Relaxed surfaces of ZnSiLi4 (P-3m1)

Miller indices refer to the conventional cell with roughly a = 4.3 Å, c = 10.3 Å. A slab's termination, or an adsorbate's site, needn't be the most stable one. Unless it was free, the lattice is the bulk crystal's, which may come from another functional.

A (10-10) slab (24 Li, 6 Si and 6 Zn atoms), relaxed in r2SCAN:
36
Lattice="4.3941 0 0 0 10.2996 0 0 0 25.4762" pbc="T T F"
Li 0 4.09 7.149
Li 0 1.371 7.292
Li 2.197 8.282 8.105
Si 2.197 2.993 8.291
Li 2.197 5.619 8.336
Zn 2.197 0.611 8.645
Zn 0 9.563 9.121
Si 0 7.078 9.26
Li 0 4.464 9.644
Li 0 1.941 9.749
Li 2.197 9.159 10.631
Li 2.197 6.67 10.678
Li 2.197 3.8 10.879
Li 2.197 1.462 11.212
Li 0 8.229 11.813
Li 0 5.728 12.079
Si 0 3.052 12.241
Zn 0 0.569 12.279
Si 2.197 7.248 13.235
Zn 2.197 9.731 13.197
Li 2.197 4.571 13.397
Li 2.197 2.07 13.663
Li 0 8.838 14.264
Li 0 6.5 14.598
Li 0 1.14 14.846
Li 0 3.629 14.798
Li 2.197 8.359 15.727
Li 2.197 5.835 15.832
Si 2.197 3.222 16.216
Zn 2.197 0.737 16.355
Zn 0 9.689 16.831
Li 0 4.681 17.14
Si 0 7.306 17.185
Li 0 2.018 17.371
Li 2.197 8.929 18.184
Li 2.197 6.21 18.327

A (10-10) slab (40 Li, 10 Si and 10 Zn atoms), relaxed in r2SCAN:
60
Lattice="4.3941 0 0 0 10.2996 0 0 0 33.0871" pbc="T T F"
Li 0 4.002 7.068
Li 0 1.29 7.254
Si 2.197 2.97 8.213
Li 2.197 8.292 8.166
Li 2.197 5.622 8.295
Zn 2.197 0.597 8.644
Zn 0 9.571 9.196
Si 0 7.093 9.299
Li 0 4.481 9.585
Li 0 1.968 9.681
Li 2.197 6.678 10.679
Li 2.197 9.153 10.728
Li 2.197 3.789 10.792
Li 2.197 1.455 11.138
Li 0 5.738 12.019
Li 0 8.258 11.958
Si 0 3.071 12.142
Zn 0 0.586 12.239
Si 2.197 7.271 13.239
Li 2.197 4.592 13.321
Zn 2.197 9.76 13.302
Li 2.197 2.098 13.532
Li 0 6.589 14.547
Li 0 9.012 14.539
Li 0 3.733 14.674
Li 0 1.316 14.782
Li 2.197 8.237 15.796
Li 2.197 5.728 15.892
Zn 2.197 0.559 15.98
Si 2.197 3.06 16.002
Si 0 7.24 17.086
Zn 0 9.741 17.107
Li 0 4.571 17.195
Li 0 2.063 17.291
Li 2.197 8.984 18.305
Li 2.197 6.567 18.413
Li 2.197 1.287 18.548
Li 2.197 3.711 18.54
Li 0 8.202 19.555
Zn 0 0.539 19.785
Si 0 3.028 19.848
Li 0 5.708 19.766
Zn 2.197 9.713 20.848
Si 2.197 7.229 20.945
Li 2.197 2.042 21.129
Li 2.197 4.562 21.068
Li 0 8.845 21.949
Li 0 6.511 22.295
Li 0 1.146 22.359
Li 0 3.621 22.409
Li 2.197 8.331 23.406
Li 2.197 5.819 23.502
Si 2.197 3.207 23.789
Zn 2.197 0.729 23.891
Zn 0 9.702 24.443
Li 0 4.677 24.792
Li 0 2.008 24.921
Si 0 7.329 24.874
Li 2.197 9.01 25.833
Li 2.197 6.298 26.019

A (0001) slab (16 Li, 4 Si and 4 Zn atoms), relaxed in r2SCAN:
24
Lattice="4.3941 0 0 -2.1971 3.8054 0 0 0 33.4933" pbc="T T F"
Li 0 2.537 7.197
Li 0 0 7.859
Si 2.197 1.268 8.523
Li 0 2.537 9.591
Li 0 0 10.254
Zn 2.197 1.268 11.05
Zn 0 2.537 12.169
Li 0 0 12.871
Li 2.197 1.268 13.666
Si 0 2.537 14.655
Li 0 0 15.305
Li 2.197 1.268 16.168
Li 0 2.537 17.325
Li 0 0 18.188
Si 2.197 1.268 18.838
Li 0 2.537 19.827
Li 0 0 20.622
Zn 2.197 1.268 21.324
Zn 0 2.537 22.443
Li 0 0 23.24
Li 2.197 1.268 23.902
Si 0 2.537 24.971
Li 0 0 25.634
Li 2.197 1.268 26.296

A (01-11) slab (24 Li, 6 Si and 6 Zn atoms), relaxed in r2SCAN:
36
Lattice="4.3941 0 0 -2.1971 10.9801 0 0 0 24.5298" pbc="T T F"
Li 2.196 8.486 7.128
Li -0.004 3.983 7.28
Li -0.019 1.246 7.755
Li 2.195 5.866 7.944
Zn -0.002 9.907 8.03
Si -0.002 7.546 8.449
Si 2.191 3.323 8.635
Zn 2.183 0.984 9.423
Li 2.196 10.065 9.355
Li 0 5.157 9.559
Li 2.196 7.643 9.912
Li -0.008 2.713 10.103
Li 0 9.572 10.762
Li 2.197 4.827 10.901
Zn 0.009 0.379 11.448
Li 0 7.14 11.48
Li 2.186 2.474 11.566
Si 2.197 9.012 12.211
Si 0 4.605 12.318
Li 2.209 0.164 12.964
Zn -0.009 2.259 13.082
Li 2.198 6.478 13.05
Li 0 8.791 13.629
Li 2.197 4.046 13.768
Li 2.205 10.904 14.427
Li 0.001 5.975 14.618
Li 2.197 8.46 14.971
Zn 2.211 1.654 15.107
Li 0.001 3.553 15.175
Si 0.006 10.295 15.895
Si 2.199 6.072 16.081
Zn 2.199 3.711 16.5
Li 0.002 7.752 16.586
Li 0.019 1.392 16.774
Li 2.201 9.635 17.25
Li 0.001 5.132 17.402

A (01-11) slab (40 Li, 10 Si and 10 Zn atoms), relaxed in r2SCAN:
60
Lattice="4.3941 0 0 -2.1971 10.9801 0 0 0 31.6689" pbc="T T F"
Li 2.197 8.5 7.113
Li 0 3.977 7.271
Li -0.003 1.268 7.842
Li 2.197 5.87 7.914
Zn 0.001 9.941 8.038
Si 0 7.558 8.417
Si 2.197 3.329 8.647
Li 2.197 10.039 9.369
Zn 2.196 1.007 9.518
Li 0.001 5.171 9.537
Li 2.197 7.628 9.883
Li 0 2.759 10.154
Li 0 9.537 10.716
Li 2.197 4.835 10.887
Zn 0.002 0.437 11.41
Li 0 7.141 11.446
Li 2.198 2.537 11.689
Si 2.197 9.021 12.147
Si 0 4.608 12.317
Li 2.198 0.145 12.808
Li 2.197 6.488 13.024
Zn 0 2.301 13.226
Li 0 8.828 13.567
Li 2.197 4.116 13.866
Li 2.198 10.818 14.214
Li 0 6.116 14.505
Zn 2.197 1.7 14.885
Li 2.197 8.451 15.04
Li 0 3.849 15.341
Si 0 10.337 15.738
Si 2.197 5.918 15.931
Li 0 1.426 16.328
Li 0 7.805 16.629
Zn 2.197 3.576 16.784
Li 2.197 10.139 17.164
Li -0.001 5.437 17.455
Li 2.197 1.159 17.802
Li 2.197 7.427 18.102
Zn 0 2.975 18.443
Li 0 9.768 18.645
Li 2.196 5.131 18.861
Si 0 0.667 19.352
Si 0 7.235 19.522
Li 2.197 2.739 19.98
Li 2.197 9.115 20.223
Zn -0.002 4.838 20.259
Li 2.197 0.44 20.782
Li 2.197 6.719 20.953
Li 0 2.516 21.515
Li 0 8.627 21.786
Li -0.001 0.105 22.131
Zn 2.198 4.269 22.151
Li 0 6.216 22.3
Si 2.197 1.946 23.022
Si 2.197 8.697 23.252
Zn 2.196 6.314 23.631
Li 0.003 4.007 23.827
Li 0 10.386 23.755
Li 0 1.299 24.397
Li 0 7.755 24.556

A (10-13) slab (40 Li, 10 Si and 10 Zn atoms), relaxed in r2SCAN:
60
Lattice="4.3941 0 0 2.1971 15.3757 0 0 0 26.8215" pbc="T T F"
Li 4.394 14.494 6.461
Li 4.394 1.215 7.192
Li 4.394 12.146 7.664
Si 2.197 13.925 7.672
Li 2.197 10.244 7.968
Zn 4.394 8.778 8.524
Li 2.197 4.232 8.564
Li 4.394 5.887 8.645
Zn 2.197 7.537 8.634
Li 2.197 1.471 9.038
Si 4.394 3.007 9.064
Li 4.394 14.007 9.356
Li 2.197 12.249 9.618
Li 4.394 0.183 9.704
Si 4.394 10.746 9.994
Li 2.197 9.264 10.459
Zn 2.197 6.118 10.827
Li 4.394 7.544 10.784
Li 2.197 3.088 10.926
Zn 4.394 4.568 10.937
Si 2.197 0.229 11.52
Li 4.394 1.823 11.48
Li 2.197 14.203 11.879
Li 4.394 12.689 12.041
Li 2.197 11.005 12.181
Li 4.394 9.377 12.347
Si 2.197 7.917 12.728
Li 4.394 6.291 12.932
Li 2.197 4.823 13.087
Zn 2.197 1.88 13.33
Zn 4.394 3.443 13.492
Li 4.394 0.5 13.734
Li 4.394 14.407 13.889
Si 2.197 12.781 14.093
Li 4.394 11.321 14.475
Li 2.197 9.693 14.641
Li 4.394 8.009 14.781
Li 2.197 6.495 14.943
Li 2.197 3.499 15.342
Si 4.394 5.093 15.301
Zn 2.197 0.754 15.885
Li 4.394 2.234 15.895
Li 4.394 13.154 16.038
Zn 2.197 14.58 15.995
Li 2.197 11.434 16.362
Si 4.394 9.952 16.828
Li 2.197 5.14 17.118
Li 2.197 8.449 17.204
Li 4.394 6.691 17.466
Si 2.197 2.315 17.757
Li 4.394 3.851 17.784
Zn 2.197 13.161 18.187
Li 4.394 14.811 18.177
Li 4.394 1.09 18.257
Zn 4.394 11.92 18.298
Li 2.197 10.454 18.854
Si 2.197 6.773 19.15
Li 4.394 8.552 19.158
Li 2.197 4.108 19.629
Li 4.394 6.204 20.36

A (11-24) slab (56 Li, 14 Si and 14 Zn atoms), relaxed in r2SCAN:
84
Lattice="7.6108 0 0 0 13.5394 0 0 0 25.7751" pbc="T T F"
Li 2.241 6.37 6.661
Li 3.903 3.603 6.838
Li 0.958 10.586 7.532
Li 5.452 0.493 7.554
Si 1.514 4.125 7.654
Zn 4.66 7.209 7.859
Li 7.418 7.935 7.93
Li 6.543 4.875 8.006
Li 4.002 11.34 7.989
Li 2.571 1.768 8.302
Zn 2.465 8.368 8.4
Si 6.447 11.794 8.381
Li 7.592 2.167 8.466
Li 3.713 5.114 8.895
Si 5.058 2.744 9.129
Zn 1.255 5.989 9.179
Li 5.186 9.394 9.283
Li 1.16 12.673 9.258
Si 2.589 10.252 9.872
Li 6.43 0.237 9.997
Li 2.519 3.395 10.024
Zn 6.345 6.763 10.036
Li 7.595 10.268 10.049
Li 3.844 0.551 10.281
Li 0.045 3.95 10.297
Li 3.793 7.355 10.567
Li 5.117 11.448 10.748
Si 1.276 1.271 10.84
Zn 5.124 4.544 10.912
Li 1.192 7.979 10.863
Li 6.358 2.066 11.528
Zn 2.525 5.382 11.628
Si 6.299 8.674 11.624
Li 2.569 12.22 11.633
Li 3.822 2.486 11.975
Li 3.802 9.288 11.989
Li 7.599 12.735 11.983
Li 0.021 6.004 12.178
Zn 1.293 3.131 12.51
Li 1.264 9.899 12.502
Li 5.093 6.514 12.627
Si 5.073 13.386 12.573
Li 2.518 0.6 13.148
Si 2.538 7.267 13.202
Zn 6.318 3.982 13.266
Li 6.347 10.754 13.273
Li 7.59 1.11 13.597
Li 3.789 4.628 13.8
Li 0.012 7.919 13.792
Li 3.809 11.365 13.786
Zn 5.086 1.732 14.147
Li 5.042 8.433 14.142
Li 1.252 5.048 14.247
Si 1.312 11.979 14.151
Zn 2.487 2.57 14.863
Si 6.335 5.843 14.936
Li 6.419 12.674 14.912
Li 2.494 9.205 15.027
Li 3.818 13.298 15.208
Li 7.566 3.164 15.478
Li 3.767 6.563 15.494
Zn 1.266 0.35 15.739
Li 0.016 10.385 15.726
Li 5.092 3.718 15.751
Li 1.181 6.877 15.778
Si 5.022 10.401 15.903
Li 6.451 7.981 16.517
Li 2.425 11.26 16.492
Zn 6.356 1.124 16.596
Si 2.553 4.37 16.646
Li 3.898 1.999 16.88
Li 0.019 4.946 17.309
Si 1.163 8.859 17.394
Zn 5.146 12.286 17.375
Li 5.04 5.346 17.473
Li 1.068 2.239 17.769
Li 3.609 9.313 17.786
Li 0.193 12.719 17.845
Zn 2.951 13.444 17.916
Si 6.097 2.988 18.121
Li 2.158 6.621 18.221
Li 6.653 10.067 18.243
Li 3.708 3.51 18.937
Li 5.37 0.744 19.114

A (10-14) slab (64 Li, 16 Si and 16 Zn atoms), relaxed in r2SCAN:
96
Lattice="4.3941 0 0 0 18.3788 0 0 0 29.2429" pbc="T T F"
Li 0 4.999 5.572
Li 2.197 16.867 6.178
Li 2.197 8.145 6.758
Si 2.197 5.379 6.979
Li 0 12.52 7.04
Li 2.197 14.378 7.021
Li 0 0.303 7.231
Li 2.197 2.742 7.278
Zn 2.197 10.973 7.341
Si 0 16.074 7.269
Zn 0 9.71 7.352
Li 0 6.761 7.511
Li 0 4.403 8.224
Li 2.197 16.013 8.943
Li 0 14.199 8.992
Zn 2.197 6.517 9.141
Si 2.197 12.679 9.107
Li 2.197 0.536 9.158
Si 0 2.001 9.207
Li 2.197 9.436 9.368
Li 0 11.191 9.38
Li 2.197 3.742 9.535
Zn 0 8.172 9.544
Li 0 17.452 9.546
Li 0 6.022 10.855
Li 2.197 11.018 11.244
Li 2.197 1.819 11.302
Zn 0 3.38 11.262
Li 2.197 7.836 11.419
Li 0 12.602 11.365
Li 2.197 14.322 11.402
Si 2.197 17.279 11.36
Li 0 0.495 11.494
Si 0 9.63 11.497
Li 0 15.809 11.471
Zn 2.197 4.991 11.744
Li 0 7.663 13.2
Li 2.197 9.363 13.415
Zn 2.197 0.241 13.452
Li 0 4.797 13.506
Si 0 14.107 13.462
Li 2.197 15.7 13.544
Li 0 17.173 13.474
Li 2.197 3.218 13.619
Li 2.197 12.672 13.623
Zn 0 1.812 13.731
Si 2.197 6.392 13.712
Li 0 11.062 13.687
Si 2.197 10.924 15.531
Zn 0 15.504 15.512
Li 2.197 4.644 15.62
Li 0 6.254 15.556
Li 2.197 14.098 15.624
Li 2.197 1.616 15.699
Li 0 12.519 15.737
Li 0 0.143 15.769
Si 0 3.209 15.78
Li 2.197 7.953 15.828
Zn 2.197 17.075 15.791
Li 0 9.653 16.043
Zn 2.197 12.325 17.499
Si 0 7.686 17.746
Li 0 16.821 17.748
Li 0 1.507 17.771
Li 2.197 2.994 17.841
Li 2.197 9.48 17.824
Si 2.197 0.037 17.883
Li 0 4.714 17.878
Li 2.197 15.497 17.941
Li 2.197 6.298 17.999
Zn 0 13.936 17.981
Li 0 11.294 18.388
Zn 0 9.144 19.698
Li 2.197 13.574 19.708
Li 0 18.243 19.697
Li 0 6.125 19.863
Li 2.197 7.88 19.875
Si 0 15.315 20.035
Si 2.197 4.637 20.136
Zn 2.197 10.799 20.102
Li 2.197 16.78 20.085
Li 2.197 1.303 20.3
Li 0 3.117 20.251
Li 0 12.913 21.019
Li 0 10.555 21.732
Zn 2.197 6.343 21.902
Zn 0 7.606 21.89
Si 0 1.242 21.974
Li 2.197 14.574 21.964
Li 0 17.013 22.012
Li 2.197 2.938 22.222
Li 0 4.796 22.203
Si 2.197 11.937 22.264
Li 2.197 9.171 22.485
Li 2.197 0.449 23.065
Li 0 12.317 23.671

A (02-25) slab (64 Li, 16 Si and 16 Zn atoms), relaxed in r2SCAN:
96
Lattice="4.3941 0 0 -2.1971 28.0421 0 0 0 24.9536" pbc="T T F"
Li 2.197 20.078 5.851
Li 2.197 1.483 6.948
Li 0 4.704 6.865
Li 2.197 7.189 7.013
Li 2.197 10.439 7.048
Si 0 19.547 7.348
Li 2.197 17.879 7.423
Li 0 15.722 7.528
Zn 0 8.899 7.602
Li 0 26.641 7.742
Si 0 0.383 7.872
Li 2.197 13.331 7.908
Zn 0 11.408 8.222
Li 0 22.295 8.235
Li 2.197 20.491 8.396
Si 0 6.67 8.503
Zn 2.197 24.385 8.782
Li 2.197 5.095 8.903
Li 0 2.728 9.018
Si 2.197 15.697 9.11
Li 0 17.746 9.142
Li 2.197 0.679 9.448
Li 0 13.76 9.448
Li 2.197 8.028 9.464
Zn 2.197 26.753 9.58
Zn 2.197 11.357 9.771
Li 0 20.389 10.041
Li 0 9.604 10.101
Si 2.197 22.419 10.125
Li 0 24.677 10.051
Li 2.197 18.124 10.403
Li 0 4.898 10.526
Si 2.197 3.061 10.694
Li 0 15.925 10.751
Li 0 1.004 10.885
Zn 2.197 13.983 10.891
Li 0 11.787 11.338
Zn 0 26.861 11.395
Li 0 7.548 11.496
Li 0 22.759 11.527
Li 2.197 24.859 11.493
Si 2.197 9.628 11.599
Li 2.197 5.457 11.923
Si 0 18.388 11.919
Li 2.197 20.383 11.854
Li 2.197 16.295 12.118
Li 0 3.204 12.284
Zn 2.197 1.263 12.378
Zn 0 14.049 12.576
Li 2.197 12.108 12.67
Li 2.197 27.059 12.836
Li 0 9.855 13.03
Si 0 24.966 13.035
Li 2.197 22.971 13.1
Si 0 5.684 13.355
Li 0 20.596 13.427
Li 2.197 7.764 13.458
Li 2.197 18.495 13.461
Li 2.197 3.525 13.615
Zn 0 16.493 13.559
Zn 0 1.329 14.062
Li 2.197 14.308 14.069
Li 0 27.429 14.203
Si 0 12.251 14.259
Li 2.197 10.415 14.428
Li 2.197 25.23 14.551
Si 2.197 20.935 14.829
Li 2.197 5.708 14.853
Li 0 18.678 14.902
Li 0 22.965 14.912
Zn 0 3.956 15.183
Zn 2.197 16.601 15.373
Li 2.197 1.552 15.506
Li 0 7.284 15.489
Li 0 14.633 15.506
Li 0 25.608 15.811
Si 2.197 27.657 15.844
Li 2.197 12.584 15.936
Li 0 10.217 16.051
Zn 2.197 18.97 16.171
Si 2.197 8.643 16.451
Li 2.197 22.863 16.558
Zn 2.197 3.904 16.732
Li 0 21.059 16.718
Li 0 1.981 17.045
Si 2.197 14.929 17.081
Li 0 16.713 17.211
Zn 2.197 6.413 17.352
Li 0 27.632 17.426
Li 2.197 25.475 17.531
Si 0 23.807 17.606
Li 0 4.873 17.906
Li 0 8.124 17.94
Li 0 13.829 18.006
Li 2.197 10.608 18.088
Li 2.197 23.277 19.103

A (10-15) slab (72 Li, 18 Si and 18 Zn atoms), relaxed in r2SCAN:
108
Lattice="4.3941 0 0 2.1971 21.6359 0 0 0 29.9424" pbc="T T F"
Li 4.393 4.592 5.628
Li 2.196 2.135 7.076
Si 2.196 4.814 7.06
Li 2.196 7.595 7.129
Li 2.197 16.327 7.376
Li 4.393 6.143 7.725
Zn 4.393 9.125 7.843
Li 4.394 11.957 7.812
Zn 2.196 10.387 7.952
Li 2.197 13.76 7.969
Li 4.393 3.729 8.219
Si 4.395 15.413 8.381
Li 4.395 17.984 8.609
Li 4.395 21.547 8.77
Si 4.394 1.256 8.97
Li 2.198 20.168 8.974
Zn 2.196 5.736 9.323
Li 2.197 2.943 9.424
Li 2.199 8.642 9.811
Zn 4.396 7.371 9.868
Si 2.198 11.891 9.897
Li 4.395 13.404 9.944
Li 4.395 10.389 10.012
Li 2.198 15.181 10.042
Li 2.197 18.014 10.585
Si 4.394 19.575 10.686
Li 4.395 16.524 10.795
Li 2.196 0.896 11.017
Li 4.395 5.109 10.971
Zn 4.393 2.435 11.132
Li 2.197 21.183 11.102
Zn 2.198 4.007 11.738
Li 2.198 6.857 11.701
Li 2.198 10.024 11.84
Si 4.395 8.625 11.958
Li 4.395 11.59 12.135
Li 2.199 13.303 12.32
Li 4.395 14.775 12.609
Si 2.197 16.227 12.576
Li 4.394 17.803 12.847
Li 2.196 19.179 12.792
Zn 4.393 20.707 12.965
Zn 4.396 0.655 13.403
Li 2.199 2.071 13.436
Li 4.395 3.638 13.483
Li 4.395 6.509 13.46
Si 2.198 5.196 13.846
Li 2.197 8.168 13.84
Li 4.394 9.823 14.281
Li 2.196 11.435 14.367
Si 4.393 12.878 14.374
Li 2.197 14.459 14.602
Li 4.393 15.975 14.744
Zn 2.196 17.394 14.778
Zn 4.396 18.951 15.165
Li 2.198 20.37 15.198
Li 2.198 0.25 15.341
Si 4.395 1.831 15.568
Li 2.198 3.274 15.576
Li 4.394 4.886 15.661
Li 2.197 6.541 16.102
Si 2.196 9.514 16.096
Li 4.394 8.2 16.483
Li 4.393 11.071 16.459
Li 2.196 12.638 16.506
Zn 4.392 14.054 16.539
Zn 2.198 15.638 16.978
Li 2.197 18.542 17.096
Li 4.395 17.166 17.15
Li 2.196 21.57 17.334
Si 4.394 20.118 17.367
Li 2.196 1.407 17.623
Li 4.393 3.119 17.807
Si 4.393 6.084 17.984
Li 2.196 4.686 18.103
Li 2.197 7.852 18.241
Zn 2.196 10.702 18.204
Zn 4.395 12.275 18.81
Li 4.395 15.162 18.84
Li 2.198 13.814 18.926
Li 4.393 9.601 18.972
Li 2.197 19.821 19.148
Si 2.197 16.77 19.256
Li 4.394 18.331 19.357
Li 4.393 4.321 19.93
Li 4.394 21.164 19.9
Li 4.393 1.305 19.998
Si 2.196 2.818 20.046
Li 2.195 6.067 20.131
Zn 4.392 7.338 20.075
Li 2.197 11.766 20.518
Zn 2.198 8.973 20.619
Si 4.394 13.453 20.972
Li 4.393 16.177 20.969
Li 2.197 14.798 21.173
Li 2.197 18.361 21.333
Si 2.196 20.932 21.561
Li 4.395 10.98 21.723
Li 2.197 0.949 21.974
Zn 2.198 4.322 21.99
Li 4.394 2.753 22.13
Zn 4.395 5.585 22.099
Li 4.395 8.567 22.217
Li 4.394 20.018 22.566
Li 2.198 7.114 22.814
Si 2.198 9.895 22.882
Li 2.198 12.574 22.866
Li 4.395 10.118 24.315

A (10-13) slab (40 Li, 10 Si and 10 Zn atoms), relaxed in r2SCAN with the first 21 atoms held:
60
Lattice="4.3941 0 0 2.1971 15.3757 0 0 0 26.5082" pbc="T T F"
Li 4.394 15.04 11.076
Si 2.197 13.653 11.433
Li 4.394 12.047 11.547
Li 2.197 10.595 11.831
Zn 4.394 9.155 12.128
Zn 2.197 7.469 12.153
Li 4.394 6.029 12.45
Li 2.197 4.577 12.734
Si 4.394 2.971 12.848
Li 2.197 1.584 13.205
Li 4.394 0.073 13.423
Li 4.394 13.726 13.407
Li 2.197 12.214 13.625
Si 4.394 10.827 13.982
Li 2.197 9.222 14.096
Li 4.394 7.77 14.38
Zn 4.394 4.644 14.702
Zn 2.197 6.33 14.677
Li 2.197 3.203 14.999
Li 4.394 1.751 15.283
Si 2.197 0.146 15.398
Li 2.197 7.742 6.812
Li 4.394 11.722 7.191
Zn 2.197 13.424 7.307
Zn 4.394 14.709 7.321
Li 4.394 1.322 7.435
Si 4.394 8.811 7.72
Li 2.197 10.244 7.688
Li 4.394 6.227 8.322
Li 2.197 3.757 8.474
Si 2.197 1.169 8.903
Li 2.197 14.936 9.239
Li 4.394 13.254 9.403
Li 2.197 8.476 9.488
Zn 4.394 10.297 9.601
Zn 2.197 11.942 9.608
Si 2.197 5.806 10.209
Li 4.394 7.46 10.313
Li 4.394 4.41 10.509
Li 4.394 1.421 10.717
Li 2.197 2.933 10.979
Li 2.197 14.033 15.699
Li 2.197 10.92 15.812
Li 4.394 12.495 16.168
Li 4.394 9.466 16.297
Li 4.394 6.358 16.508
Si 2.197 8.002 16.573
Zn 4.394 3.559 17.142
Zn 2.197 1.814 17.254
Li 2.197 5.334 17.253
Li 4.394 0.309 17.387
Si 2.197 12.623 17.841
Li 4.394 14.346 17.934
Li 2.197 10.019 18.248
Li 4.394 7.651 18.442
Si 4.394 5.063 19.031
Li 4.394 11.941 19.029
Li 2.197 3.689 19.118
Li 4.394 2.249 19.339
Li 2.197 6.239 19.807

A (11-27) slab (72 Li, 18 Si and 18 Zn atoms), relaxed in r2SCAN:
108
Lattice="7.6108 0 0 3.8054 18.5097 0 0 0 24.9998" pbc="T T F"
Li 7.765 1.551 6.394
Li 7.246 6.554 6.915
Li 4.713 17.014 7.029
Li 6.475 10.096 7.15
Li 7.709 18.327 7.535
Si 5.132 7.926 7.584
Zn 4.858 12.489 7.619
Si 6.434 0.029 7.829
Li 3.962 5.576 7.755
Li 3.655 10.271 7.845
Li 7.51 13.257 7.759
Li 5.218 2.391 7.883
Li 2.513 8.001 8.016
Li 9.125 15.954 7.989
Zn 10.158 13.065 8.328
Zn 8.82 10.876 8.62
Li 2.469 3.47 8.809
Si 1.324 5.893 8.829
Li 1.238 0.601 8.956
Li 7.595 8.429 8.981
Si 6.434 16.689 8.999
Li 7.489 3.715 9.074
Li 5.108 14.356 9.268
Li 6.282 6.291 9.432
Li 3.8 16.773 9.381
Zn 6.393 11.461 9.454
Zn 5.135 9.086 9.669
Si 4.979 4.036 9.912
Li 6.432 1.441 10.014
Li 3.775 6.827 10.024
Li 8.815 17.523 10.058
Si 10.249 14.62 10.192
Li 7.688 14.815 10.216
Li 3.879 11.97 10.296
Li 3.773 1.747 10.417
Zn 2.588 9.624 10.477
Li 8.862 12.383 10.696
Li 2.54 4.663 10.875
Zn 8.9 7.226 10.886
Si 1.244 2.289 11.134
Li 6.335 18.125 11.173
Li 7.623 4.967 11.292
Li 7.69 10.002 11.261
Si 6.307 12.917 11.447
Li 5.254 15.603 11.362
Li 11.412 18.507 11.741
Zn 6.344 7.799 11.756
Zn 5.056 5.439 11.944
Li 5.124 10.446 11.853
Li 6.293 2.832 11.957
Li 3.777 13.41 12.258
Li 10.263 16.159 12.324
Si 5.069 0.443 12.402
Li 3.819 8.292 12.447
Li 3.791 3.17 12.553
Si 2.541 11.019 12.598
Li 8.764 13.813 12.676
Li 7.639 16.562 12.742
Li 8.929 8.63 13.043
Li 2.486 1.016 13.147
Zn 2.555 6.023 13.056
Zn 1.267 3.664 13.243
Li 7.615 11.465 13.259
Li 6.162 14.369 13.638
Si 5.11 17.055 13.553
Li 7.531 1.46 13.739
Li 7.599 6.496 13.707
Li 5.081 11.848 13.827
Si 6.367 9.174 13.866
Zn 6.321 4.237 14.114
Li 5.071 6.799 14.124
Li 10.165 17.589 14.303
Zn 5.022 1.838 14.523
Li 3.838 9.715 14.583
Li 7.537 18.002 14.704
Li 3.729 15.157 14.784
Si 8.778 15.352 14.807
Li 2.602 12.449 14.942
Li 3.836 4.636 14.976
Li 8.79 10.021 14.986
Si 2.632 7.427 15.088
Zn 2.476 2.376 15.331
Zn 1.218 0.001 15.545
Li 1.329 5.171 15.568
Li 7.616 13.199 15.619
Li 6.308 15.616 15.731
Li 7.733 7.747 15.926
Li 7.626 3.034 16.019
Li 6.373 10.861 16.044
Si 4.982 13.283 16
Si 6.287 5.57 16.171
Li 5.142 7.992 16.191
Zn 6.402 0.587 16.38
Zn 8.869 16.907 16.672
Li 5.098 3.462 16.983
Li 9.902 14.018 17.011
Li 2.392 9.072 17.117
Li 3.955 1.191 17.154
Li 3.649 5.886 17.245
Si 8.787 11.433 17.171
Li 3.906 16.715 17.241
Si 2.479 3.536 17.416
Zn 6.558 17.483 17.381
Li 3.707 11.645 17.465
Li 1.136 1.366 17.85
Li 6.703 12.958 17.971
Li 7.976 4.908 18.085
Li 7.456 9.911 18.606
